Relaxed structures from a DFT study of gaseous GaH3(NH3); name: amminetrihydridogallium

They can include metastable forms and fragments. An ion may have rearranged or come apart. Learned potentials proposed many of the starting structures.

The neutral form of GaH3(NH3) (1 Ga, 6 H and 1 N atoms, singlet), relaxed in ωB97X-D3(BJ):
8
pbc="F F F"
Ga -0.636 -0.89 -0.261
H 0.514 -1.861 -0.741
H -1.54 -0.211 -1.364
H -1.272 -1.144 1.163
N 0.582 0.815 0.239
H 1.254 0.574 0.96
H 1.091 1.139 -0.576
H 0.007 1.577 0.58

The cation of GaH3(NH3) (1 Ga, 6 H and 1 N atoms, charge +1, doublet), relaxed in ωB97X-D3(BJ):
8
pbc="F F F"
Ga 1.126 1.605 -1.948
H -0.11 -0.054 0.411
H 0.501 0.852 -0.619
H 0.989 0.795 -3.297
N -0.526 -0.654 1.177
H -0.225 -0.298 2.087
H -0.208 -1.62 1.068
H -1.547 -0.626 1.122

The anion of GaH3(NH3) (1 Ga, 6 H and 1 N atoms, charge -1, doublet), relaxed in ωB97X-D3(BJ):
8
pbc="F F F"
Ga -1.082 -1.163 -0.597
H 0.429 -1.11 -1.176
H -1.813 -2.569 -0.898
H -1.13 -0.76 0.971
N 1.141 1.529 0.584
H 0.585 2.211 0.077
H 1.402 0.838 -0.117
H 0.468 1.024 1.156
